Tetragonal Hf6Ga2C from first principles

This crystal was built from Ti6Ga2C (P4/mmm; itself a constructed crystal) by replacing Ti by Hf.

Method
Structure relaxed by r2SCAN in our DFT code. Relaxed separately: the hybrid HSE06 (our DFT code), PBEsol (our DFT code) and the machine-learned potential MACE-MPA-0.

Computing times, on virtual CPUs of a shared Intel Xeon server
Method | k-points | One run
r2SCAN (our DFT code) | 8×8×4 | 6 min on 1 CPU
PBEsol (our DFT code) | 8×8×4 | 4 min on 1 CPU
r2SCAN-L (VASP) | 8×8×4 | not given
r2SCAN (our DFT code, second run) | 8×8×4 | 3.7 min on 1 CPU
HSE06 (our DFT code) | 8×8×4 | 3.4 min on 12 CPUs
HSE12s (our DFT code) | 8×8×4 | 2.8 min on 16 CPUs
MACE-MPA-0 | n/a | 1 s on 1 CPU
One run is the wall time to compute the 9-atom cell from scratch, at fixed geometry with those k-points, plus any analysis of its bands, orbitals and charges, which differs between methods.

The formation energy's elemental references include diamond-cubic C. HSE06 tends to make a metal's bands too wide and its moments too large, so a GGA is often nearer to measurement. The density of states is a broadened average over interpolated bands, and can be 20% or more from the value at the Fermi level itself.

Structure
data_Hf6Ga2C
_symmetry_space_group_name_H-M 'P4/mmm'
_symmetry_Int_Tables_number 123
_cell_length_a 4.418
_cell_length_b 4.418
_cell_length_c 8.566
_cell_angle_alpha 90
_cell_angle_beta 90
_cell_angle_gamma 90
loop_
_atom_site_label
_atom_site_fract_x
_atom_site_fract_y
_atom_site_fract_z
C1 0 0 0
Hf1 0 0.5 0.5
Hf2 0 0.5 0
Hf3 0 0 0.2627
Ga1 0.5 0.5 0.251

Properties
Formation energy (eV/atom): r2SCAN gives −0.421, HSE06 gives −0.398, PBEsol gives −0.407, MACE-MPA-0 gives −0.407
Volume per atom (Å³): r2SCAN gives 18.58, HSE06 gives 18.79, PBEsol gives 18.17, MACE-MPA-0 gives 18.56
Bulk modulus (GPa): PBEsol gives 134, MACE-MPA-0 gives 138
Density of states at E_F (states/eV per atom): r2SCAN gives 0.73, HSE06 gives 0.64, PBEsol gives 0.75
Shear modulus (GPa): PBEsol gives 72, MACE-MPA-0 gives 72
Debye temperature from elasticity (K): PBEsol gives 303, MACE-MPA-0 gives 305

It has no band gap in r2SCAN, and the states at the Fermi level are mainly Hf d. It has none in HSE06 or HSE12s either.

Stability
At 0 K, r2SCAN finds no imaginary vibration at the zone centre, though MACE-MPA-0 finds it unstable, with imaginary vibration in a supercell of 36 atoms (down to 27i cm⁻¹).